Relaxed structures from a DFT study of one Co atom on free-standing monolayer 1T-TiS2 with one S vacancy in the upper face

They can include metastable forms and reference structures, such as a clean host or a free molecule. Learned potentials proposed many of the starting structures, and made any amorphous part.

A slab (CoS31Ti16, net moment 1 μB), relaxed in r2SCAN+rVV10:
48
Lattice="13.645 0 0 -6.8225 11.8169 0 0 0 17" pbc="T T F"
S 5.043 10.728 6.847
S 0.151 2.012 6.866
S 3.564 2.033 6.98
S 10.018 2.025 6.962
S -5.129 10.86 7.037
S 6.751 1.991 7.143
S 5.141 4.831 7.077
S -1.711 4.895 7.14
S 1.729 4.953 7.137
S -3.414 7.82 7.115
S 6.775 7.769 7.089
S -1.673 10.805 7.114
S 8.521 4.894 7.165
S 0.028 7.857 7.162
S 1.7 10.838 7.157
S 3.451 7.927 7.293
Ti 11.944 1.05 7.819
Ti 1.959 1.136 8.214
Ti 6.818 9.747 8.203
Ti 5.091 6.603 8.442
Ti 8.478 0.971 8.507
Ti 0.054 3.971 8.479
Ti -1.684 6.86 8.523
Ti -3.429 9.829 8.467
Ti 5.194 0.954 8.588
Ti 3.403 3.943 8.567
Ti 6.845 3.858 8.639
Ti 10.212 3.9 8.552
Ti 8.564 6.844 8.573
Ti 1.769 6.945 8.623
Ti -0.063 9.8 8.567
Ti 3.387 10.014 8.611
S 12.003 2.611 9.738
S 3.295 0.013 9.826
S 1.667 2.821 9.85
S 8.453 8.917 9.811
Co 11.98 0.318 9.914
S -1.758 8.845 9.941
S 5.109 2.918 9.988
S 8.549 2.966 9.993
S -0.022 5.826 9.95
S 3.435 5.898 9.998
S 6.775 5.941 9.96
S 10.231 5.87 9.961
S 1.712 8.875 9.992
S -0.077 11.781 9.994
S 5.4 9.901 10.062
S 9.841 0 10.153

A slab (CoS31Ti16), relaxed in r2SCAN+rVV10:
48
Lattice="13.645 0 0 -6.8225 11.8169 0 0 0 17" pbc="T T F"
S 0.003 1.984 6.965
S 3.517 2.021 6.994
S 10.127 2.022 6.991
S 6.825 7.72 7.009
S -5.144 10.787 7.032
S 5.151 10.79 7.03
S 6.825 1.94 7.118
S -1.705 4.907 7.095
S 1.704 4.909 7.093
S 5.141 4.895 7.118
S 8.505 4.896 7.115
S -3.405 7.821 7.097
S 3.413 7.819 7.09
S -0.001 7.856 7.081
S -1.696 10.817 7.087
S 1.697 10.811 7.078
Ti 1.812 1.001 8.192
Ti 11.828 1.003 8.188
Ti 6.821 9.554 8.27
Ti 5.159 0.951 8.539
Ti 8.496 0.968 8.531
Ti -0.012 3.942 8.47
Ti 3.416 3.894 8.476
Ti 10.23 3.899 8.482
Ti -1.701 6.887 8.508
Ti 1.688 6.881 8.493
Ti -3.402 9.826 8.467
Ti 0.003 9.811 8.483
Ti 3.389 9.833 8.451
Ti 6.826 3.92 8.579
Ti 5.041 6.801 8.553
Ti 8.595 6.792 8.557
S 3.285 0 9.82
S 10.354 -0.001 9.815
S 5.178 8.884 9.831
S 8.457 8.887 9.839
S 1.724 2.881 9.894
S 5.09 2.919 9.933
S 8.538 2.914 9.94
S 11.912 2.886 9.902
S -3.397 5.886 9.944
S -0.003 5.871 9.91
S 3.384 5.886 9.933
S 6.817 5.877 9.945
S -1.728 8.861 9.905
S 1.717 8.865 9.898
S -0.006 11.793 9.937
Co -0.006 1.478 10.035

A slab (CoS31Ti16, net moment 3 μB), relaxed in r2SCAN+rVV10:
48
Lattice="13.645 0 0 -6.8225 11.8169 0 0 0 17" pbc="T T F"
Co -5.051 8.846 6.706
S 6.761 7.708 7.169
S 3.546 2.062 7.279
S 10.098 2.052 7.284
S -3.268 7.796 7.308
S 6.819 1.994 7.374
S -1.681 4.937 7.444
S 1.699 4.932 7.435
S 5.12 4.92 7.389
S 8.514 4.9 7.351
S 0.014 7.859 7.443
S 3.395 7.867 7.426
S -1.684 10.824 7.376
S 1.689 10.823 7.41
S -5.208 10.927 7.357
S 5.137 10.878 7.446
S -0.005 1.909 7.483
Ti 6.778 9.536 8.544
Ti 2 1.189 8.617
Ti 11.635 1.16 8.61
Ti -3.405 9.862 8.736
Ti 5.206 0.986 8.819
Ti 8.416 0.983 8.823
Ti -0.01 3.887 8.827
Ti 6.817 3.937 8.848
Ti 3.453 4.012 8.828
Ti 10.174 4.031 8.828
Ti 8.574 6.827 8.756
Ti 1.706 6.905 8.814
Ti 0.012 9.833 8.828
Ti 3.411 9.873 8.828
Ti -1.632 6.846 8.924
Ti 5.028 6.79 8.865
S 3.349 0.009 10.136
S 8.461 8.899 10.09
S 10.269 0.045 10.179
S 1.727 2.89 10.198
S 11.914 2.89 10.19
S 5.13 2.951 10.233
S 8.515 2.965 10.229
S 6.844 5.922 10.194
S -1.752 8.895 10.205
S 1.716 8.875 10.241
S 5.183 8.886 10.153
S -3.414 5.943 10.251
S 0.014 5.883 10.276
S 3.392 5.919 10.294
S -0.01 11.79 10.264

A slab (CoS31Ti16, net moment 3 μB), relaxed in r2SCAN+rVV10:
48
Lattice="13.645 0 0 -6.8225 11.8169 0 0 0 17" pbc="T T F"
Co -0.001 0.001 6.894
S -0.002 2.116 7.091
S 3.568 2.063 7.066
S 10.071 2.063 7.066
S 6.82 7.695 7.067
S -4.991 10.759 7.09
S 4.99 10.761 7.092
S 6.819 1.988 7.215
S 5.127 4.918 7.218
S 8.51 4.917 7.215
S -1.709 4.965 7.249
S 1.669 10.814 7.249
S 1.707 4.963 7.25
S -3.378 7.858 7.252
S -0.002 7.879 7.281
S 3.378 7.858 7.251
S -1.672 10.814 7.251
Ti 1.976 1.139 8.307
Ti 11.663 1.144 8.31
Ti 6.824 9.536 8.309
Ti 5.202 0.981 8.657
Ti 8.44 0.982 8.655
Ti 6.823 3.938 8.691
Ti -0.006 4.006 8.697
Ti 3.448 4.014 8.659
Ti 10.191 4.017 8.656
Ti 5.07 6.824 8.66
Ti 8.574 6.821 8.658
Ti -1.714 6.891 8.662
Ti 1.703 6.894 8.652
Ti -3.355 9.815 8.704
Ti 3.35 9.818 8.699
Ti -0.002 9.856 8.662
S 3.309 0.06 9.942
S 10.33 0.06 9.942
S 1.706 2.841 9.937
S 11.936 2.841 9.941
S 5.215 8.918 9.939
S 8.426 8.921 9.943
S 5.112 2.954 10.061
S 8.526 2.955 10.063
S -3.404 5.916 10.106
S -0.001 5.889 10.102
S 3.401 5.914 10.102
S 6.82 5.912 10.062
S -1.724 8.874 10.106
S 1.721 8.873 10.103
S -0.003 11.807 10.105

A slab (CoS31Ti16), relaxed in r2SCAN+rVV10:
48
Lattice="13.645 0 0 -6.8225 11.8169 0 0 0 17" pbc="T T F"
S 6.848 1.932 7.006
S 10.264 1.931 7.038
S -1.688 4.9 6.982
S 1.757 4.891 7.002
S 5.151 4.887 6.967
S 8.558 4.93 6.992
S 0.038 7.862 6.981
S 3.441 7.858 6.974
S 1.736 10.837 6.966
S 3.432 1.9 7.107
S -3.35 7.945 7.07
S 6.834 7.96 7.073
S -1.737 10.78 7.087
S 5.183 10.776 7.111
S 0.109 1.868 7.396
Ti 8.501 0.966 8.418
Ti 6.914 3.939 8.416
Ti 3.538 3.954 8.434
Ti 0.034 4.092 8.366
Ti -1.665 6.826 8.375
Ti 5.122 6.802 8.372
Ti 1.75 6.897 8.351
Ti 8.567 6.879 8.42
Ti 0.118 9.818 8.398
Ti 3.32 9.807 8.408
Ti 5.226 0.945 8.468
Ti 11.763 0.863 8.497
Ti 10.249 3.902 8.466
Ti -3.083 9.683 8.693
Ti 6.575 9.676 8.69
Ti 1.977 1.147 8.759
Co -0.036 1.992 9.788
S 8.507 2.935 9.846
S 5.186 2.952 9.836
S -3.393 5.926 9.821
S 0.037 5.917 9.836
S 3.45 5.911 9.814
S 6.855 5.89 9.814
S 1.72 8.79 9.847
S -5.068 8.901 9.77
S 11.79 3.028 9.94
S -6.688 11.667 9.911
S -3.281 11.721 9.949
S 3.349 11.747 9.907
S 0.061 11.782 9.869
S 1.843 3.08 10.034
S -1.53 8.74 9.968
S 5.009 8.737 9.962

A slab (CoS31Ti16, net moment 2 μB), relaxed in r2SCAN+rVV10:
48
Lattice="13.645 0 0 -6.8225 11.8169 0 0 0 17" pbc="T T F"
S 3.525 2.032 7.01
S 10.121 2.035 7.008
S -0.001 2.079 6.999
S 6.825 7.749 7.01
S -5.02 10.776 6.998
S 5.022 10.778 6.999
Co -6.82 11.816 7.012
S -1.735 4.961 7.141
S 1.734 4.962 7.139
S -3.392 7.833 7.139
S 3.393 7.834 7.139
S -1.657 10.839 7.139
S 1.659 10.839 7.141
S 6.824 1.985 7.159
S 5.133 4.914 7.159
S 8.515 4.915 7.159
S 0 7.878 7.15
Ti 1.908 1.105 8.285
Ti 11.732 1.104 8.279
Ti 6.819 9.612 8.285
Ti 0.001 3.926 8.477
Ti -3.426 9.856 8.48
Ti 3.423 9.854 8.477
Ti 5.17 0.961 8.571
Ti 8.466 0.959 8.565
Ti 6.828 3.936 8.64
Ti 3.426 4 8.566
Ti 10.227 4.007 8.564
Ti -1.689 6.911 8.572
Ti 1.681 6.906 8.574
Ti 5.07 6.851 8.566
Ti 8.573 6.858 8.571
Ti -0.006 9.824 8.573
S 3.324 0.042 9.859
S 10.31 0.044 9.855
S 1.694 2.87 9.856
S 11.94 2.866 9.855
S 5.184 8.914 9.856
S 8.448 8.918 9.859
S 6.818 0.009 10.001
S 5.095 2.949 9.974
S 8.536 2.949 9.972
S -0.004 5.871 9.957
S 3.409 5.909 9.998
S 6.816 5.93 9.974
S 10.224 5.908 10.002
S -1.746 8.886 9.96
S 1.735 8.885 9.957

A slab (CoS31Ti16), relaxed in r2SCAN+rVV10:
48
Lattice="13.645 0 0 -6.8225 11.8169 0 0 0 17" pbc="T T F"
S -4.987 10.822 6.85
S 5 10.944 6.859
S -0.022 1.943 7.034
S 10.1 2.071 6.971
S 6.885 7.667 6.962
S 3.527 1.983 7.086
S 6.885 2.04 7.078
S 8.544 4.855 7.14
S -1.696 4.968 7.107
S 1.757 4.951 7.108
S 3.437 7.888 7.136
S 1.668 10.84 7.133
S 5.149 4.935 7.16
S -3.415 7.871 7.152
S 0.001 7.912 7.156
S -1.764 10.84 7.284
Ti 6.758 9.825 7.816
Ti 1.791 1.037 8.202
Ti 11.676 1.13 8.211
Ti 5.378 1.102 8.445
Ti 0.01 3.935 8.457
Ti 1.722 6.938 8.513
Ti 5.16 6.89 8.539
Ti 8.578 6.865 8.505
Ti 3.357 9.888 8.478
Ti 8.524 0.975 8.559
Ti 3.421 3.997 8.562
Ti 6.876 3.994 8.639
Ti 10.216 4.016 8.578
Ti -1.629 6.866 8.566
Ti -3.539 9.755 8.614
Ti -0.074 9.881 8.625
S 5.383 9.095 9.731
S 1.693 2.869 9.806
S 11.98 2.852 9.824
S 10.359 0.039 9.851
S 0.035 5.878 9.936
S 1.786 8.888 9.946
Co 7.379 10.225 9.914
S 6.816 0.03 10.004
S 5.112 2.905 9.95
S 8.558 2.974 9.986
S -3.35 5.867 9.986
S 3.441 5.934 9.952
S 6.8 5.932 9.985
S -1.723 8.868 9.991
S -4.924 8.53 10.15
S -4.443 11.548 10.062

A slab (CoS31Ti16, net moment 1 μB), relaxed in r2SCAN+rVV10:
48
Lattice="13.645 0 0 -6.8225 11.8169 0 0 0 17" pbc="T T F"
S 3.547 2.042 6.809
S 10.097 2.043 6.808
S 6.822 7.704 6.822
S -5.095 10.86 6.82
S 5.096 10.861 6.818
S 0 1.898 6.927
S 6.82 2.016 6.941
S -1.726 4.917 6.907
S 1.726 4.915 6.909
S -3.419 7.863 6.908
S -0.002 7.865 6.885
S 3.418 7.863 6.907
S -1.664 10.853 6.892
S 1.663 10.855 6.886
S 5.128 4.903 6.955
S 8.514 4.902 6.952
Ti 6.821 9.742 7.944
Ti 1.968 1.099 8.062
Ti 11.674 1.099 8.06
Ti -3.343 9.849 8.25
Ti 3.335 9.852 8.24
Ti -0.007 3.892 8.277
Ti -1.687 6.879 8.293
Ti 1.671 6.884 8.283
Ti 5.123 6.875 8.342
Ti 8.521 6.871 8.344
Ti -0.004 9.84 8.316
Ti 5.201 0.988 8.367
Ti 8.444 0.985 8.362
Ti 6.826 3.932 8.43
Ti 3.448 4.024 8.373
Ti 10.192 4.019 8.369
S 3.326 0.015 9.66
S 10.313 0.013 9.657
S 1.697 2.857 9.65
S 11.944 2.855 9.653
S -0.002 5.883 9.706
S -5.088 8.916 9.69
S -1.716 8.864 9.706
S 1.71 8.862 9.7
S 5.082 8.917 9.682
S 5.107 2.954 9.786
S 8.533 2.955 9.789
S -3.391 5.916 9.761
S 3.386 5.916 9.756
S 6.819 5.953 9.787
S -0.005 11.769 9.784
Co 6.819 10.136 10.192

A slab (CoS31Ti16, net moment 3 μB), relaxed in r2SCAN+rVV10:
48
Lattice="13.645 0 0 -6.8225 11.8169 0 0 0 17" pbc="T T F"
S 3.524 2.036 7.003
S 10.049 2.043 7.023
S 6.794 7.685 7.023
S -0.007 1.958 7.108
S 6.794 1.975 7.14
S -1.728 4.933 7.113
S 1.715 4.942 7.124
S 5.106 4.9 7.14
S 8.482 4.899 7.103
S 3.4 7.85 7.146
S -3.415 7.858 7.113
S -0.022 7.867 7.126
S -5.132 10.835 7.109
S -1.687 10.836 7.126
S 1.673 10.838 7.147
S 5.185 10.875 7.335
Ti 1.953 1.129 8.265
Ti 11.72 1.244 8.317
Ti 6.936 9.532 8.316
Ti -0.033 3.921 8.51
Ti 10.163 4.045 8.542
Ti 8.578 6.782 8.545
Ti -1.71 6.895 8.523
Ti 1.658 6.851 8.53
Ti -3.439 9.828 8.512
Ti -0.056 9.834 8.531
Ti 3.249 9.753 8.495
Ti 5.214 0.964 8.571
Ti 8.511 1.017 8.593
Ti 6.795 3.924 8.586
Ti 3.44 4.036 8.57
Ti 5.131 6.865 8.592
Co 5.117 10.835 9.555
S 3.324 0.045 9.854
S -1.696 2.95 9.912
S 1.698 2.86 9.854
S -0.016 5.892 9.941
S -5.121 8.879 9.912
S -1.732 8.86 9.942
S 10.204 0.157 9.99
S 5.101 2.949 9.964
S 8.51 2.988 9.976
S -3.388 5.923 9.997
S 3.364 5.893 9.988
S 6.84 5.881 9.976
S 1.676 8.849 9.969
S 5.233 8.763 9.988
S -0.039 11.787 9.99

A slab (CoS31Ti16), relaxed in r2SCAN+rVV10:
48
Lattice="13.645 0 0 -6.8225 11.8169 0 0 0 17" pbc="T T F"
S 6.831 1.941 6.992
S 10.282 1.962 7.038
S -1.695 4.895 6.967
S 1.738 4.908 6.975
S 5.164 4.912 6.968
S 8.572 4.92 7.006
S 3.464 7.849 7.002
S 0.033 7.852 6.981
S 1.734 10.829 6.982
S 0.082 1.94 7.111
S 3.345 1.919 7.074
S -3.383 7.931 7.087
S 6.892 7.894 7.108
S -1.734 10.746 7.07
S 5.259 10.788 7.396
Ti 5.148 0.958 8.42
Ti 6.868 3.859 8.417
Ti -0.011 4.039 8.409
Ti 3.492 3.98 8.373
Ti 10.237 3.971 8.418
Ti -1.622 6.806 8.398
Ti 5.167 6.777 8.435
Ti 1.724 6.854 8.352
Ti 3.295 9.742 8.367
Ti 0.078 9.846 8.375
Ti 8.567 0.99 8.465
Ti 11.956 1.198 8.496
Ti 8.617 6.819 8.469
Ti 1.729 1.284 8.691
Ti -3.106 9.645 8.692
Ti 6.817 9.532 8.759
S 5.149 2.935 9.814
S 8.534 2.982 9.846
S 0.069 5.932 9.848
S 3.428 5.874 9.815
S 6.858 5.85 9.837
S 1.717 8.827 9.836
Co 5.079 10.852 9.787
S -3.421 11.755 9.77
S -0.007 11.792 9.821
S 10.094 0.092 9.94
S -1.677 3.042 9.907
S -3.351 5.872 9.869
S -4.969 8.798 9.949
S -6.625 11.775 9.911
S 1.76 3.11 9.963
S 5.077 8.681 10.033
S -1.513 8.773 9.968

A slab (CoS31Ti16, net moment 3 μB), relaxed in r2SCAN+rVV10:
48
Lattice="13.645 0 0 -6.8225 11.8169 0 0 0 17" pbc="T T F"
S 3.562 2.067 7.02
S 10.079 2.068 7.022
S 6.82 7.727 7.006
S 6.821 1.998 7.099
S -1.727 4.925 7.147
S 1.724 4.923 7.146
S 5.13 4.923 7.139
S 8.509 4.922 7.138
S -3.404 7.835 7.124
S 3.4 7.836 7.124
S -0.002 7.878 7.124
S -5.126 10.819 7.106
S -1.691 10.82 7.109
S 1.686 10.822 7.111
S 5.122 10.82 7.107
S -0.003 1.863 7.335
Ti 2.035 1.02 8.314
Ti 11.605 1.02 8.318
Ti 6.821 9.541 8.267
Ti 5.237 0.97 8.54
Ti 8.398 0.969 8.539
Ti 0 4.105 8.492
Ti -1.725 6.926 8.532
Ti 1.717 6.932 8.529
Ti -0.004 9.825 8.519
Ti -3.411 9.859 8.51
Ti 3.41 9.859 8.507
Ti 3.445 3.915 8.592
Ti 6.821 3.945 8.582
Ti 10.196 3.912 8.592
Ti 5.047 6.797 8.572
Ti 8.593 6.796 8.57
Co -0.004 1.948 9.556
S -1.715 8.862 9.94
S 1.71 8.861 9.94
S 5.193 8.893 9.854
S 8.446 8.892 9.853
S -3.425 11.787 9.909
S 3.416 11.787 9.91
S 1.852 2.875 9.988
S 5.151 2.928 9.974
S 8.488 2.928 9.973
S 11.787 2.876 9.99
S -3.406 5.933 9.989
S -0.003 5.916 9.968
S 3.401 5.933 9.987
S 6.82 5.901 9.962
S -0.001 11.767 9.994

A slab (CoS31Ti16, net moment 3 μB), relaxed in r2SCAN+rVV10:
48
Lattice="13.645 0 0 -6.8225 11.8169 0 0 0 17" pbc="T T F"
S 4.826 11.044 6.594
S 6.954 7.499 6.827
S 10.028 2.13 6.921
S 3.491 7.914 7.037
S 1.561 10.903 7.022
S 0.07 1.924 7.088
S 3.535 2.008 7.08
S 5.178 4.852 7.091
S -1.697 4.981 7.081
S 1.775 4.955 7.062
S -0.006 7.911 7.097
S 6.757 2.006 7.173
S 8.559 4.922 7.2
S -3.436 7.963 7.274
S -1.788 10.812 7.278
Ti 6.283 9.549 7.469
S -5.381 10.763 7.589
Ti 11.649 1.186 8.077
Ti 3.222 9.975 8.298
Ti 1.945 1.226 8.412
Ti 0.032 3.962 8.409
Ti 5.173 6.753 8.445
Ti 1.783 6.939 8.437
Ti 8.415 1.022 8.549
Ti -1.586 6.867 8.528
Ti 6.858 3.91 8.647
Ti 3.483 4.042 8.558
Ti 10.218 4.036 8.564
Ti -0.065 9.863 8.554
Ti 5.184 0.983 8.673
Ti 8.606 6.894 8.667
Ti -3.376 9.735 8.858
S 5.446 9.136 9.547
Co 7.523 10.051 9.595
S 10.371 0.051 9.704
S 11.975 2.834 9.753
S 1.687 2.976 9.903
S 0.076 5.896 9.889
S 3.43 6.002 9.912
S 1.834 8.927 9.851
S 3.259 0.051 10.03
S 5.119 2.993 10.027
S 8.56 2.954 9.998
S -3.298 5.843 10.001
S 6.801 5.974 9.975
S 0.034 11.797 10.037
S -1.553 8.8 10.068
S -4.747 8.562 10.406

A slab (CoS31Ti16), relaxed in r2SCAN+rVV10:
48
Lattice="13.645 0 0 -6.8225 11.8169 0 0 0 17" pbc="T T F"
S -0.045 1.93 7.023
S 3.521 1.998 6.993
S 10.104 2.014 6.998
S 6.826 7.721 6.992
S -5.098 10.791 6.971
S 5.103 10.845 7.023
S 6.816 1.969 7.106
S -1.747 4.922 7.081
S 1.704 4.903 7.076
S 5.099 4.903 7.111
S 8.498 4.883 7.106
S 3.402 7.844 7.076
S -3.418 7.855 7.093
S -0.012 7.854 7.075
S -1.715 10.803 7.093
S 1.66 10.823 7.081
Ti 1.78 1.041 8.189
Ti 6.784 9.708 8.188
Ti 11.69 1.098 8.258
Ti 8.416 0.935 8.537
Ti 5.087 0.978 8.483
Ti -0.007 3.929 8.451
Ti 3.417 3.957 8.527
Ti 10.192 4.015 8.536
Ti 5.079 6.832 8.528
Ti -1.72 6.874 8.494
Ti 1.661 6.889 8.464
Ti 8.493 6.876 8.482
Ti -3.408 9.814 8.488
Ti -0.019 9.824 8.494
Ti 3.39 9.811 8.45
Ti 6.825 3.906 8.575
S 10.286 0.017 9.824
S 1.64 2.823 9.811
S 11.924 2.855 9.825
S 5.172 8.939 9.81
S 3.36 0.032 9.904
S 5.073 2.926 9.929
S 8.498 2.941 9.942
S -0.01 5.866 9.889
S 3.387 5.892 9.924
S 6.797 5.914 9.929
S 10.225 5.906 9.934
S 1.711 8.846 9.889
S 8.449 8.845 9.904
S -1.741 8.852 9.91
S -0.028 11.779 9.935
Co -5.538 11.044 10.029

A slab (CoS31Ti16), relaxed in r2SCAN+rVV10:
48
Lattice="13.645 0 0 -6.8225 11.8169 0 0 0 17" pbc="T T F"
S 0.048 1.927 7.028
S 3.545 2.013 7.007
S 10.128 2.002 6.99
S 6.825 7.725 6.994
S -5.097 10.843 7.031
S 5.101 10.789 6.966
S 6.829 1.969 7.115
S -1.698 4.908 7.077
S 1.752 4.918 7.09
S 5.148 4.883 7.118
S 8.549 4.902 7.119
S -3.4 7.843 7.087
S 0.013 7.856 7.08
S 3.417 7.853 7.093
S -1.658 10.822 7.097
S 1.715 10.805 7.094
Ti 11.861 1.039 8.186
Ti 6.855 9.712 8.192
Ti 1.954 1.099 8.266
Ti -0.005 3.931 8.449
Ti 8.555 0.975 8.481
Ti 10.226 3.942 8.531
Ti 8.573 6.839 8.54
Ti -1.678 6.875 8.483
Ti 1.702 6.88 8.493
Ti 5.153 6.878 8.476
Ti -3.395 9.816 8.466
Ti 0 9.812 8.508
Ti 3.395 9.822 8.47
Ti 5.233 0.943 8.557
Ti 6.834 3.911 8.579
Ti 3.448 4.016 8.553
S 3.348 0.016 9.837
S 11.995 2.816 9.814
S 1.712 2.856 9.829
S 8.46 8.937 9.82
S 10.273 0.025 9.902
S 5.136 2.94 9.945
S 8.562 2.931 9.94
S -3.399 5.891 9.937
S -0.002 5.863 9.897
S 3.41 5.909 9.933
S 6.833 5.915 9.933
S -1.721 8.848 9.905
S 1.731 8.85 9.91
S 5.184 8.848 9.895
S 0.021 11.782 9.944
Co 5.532 11.047 10.034
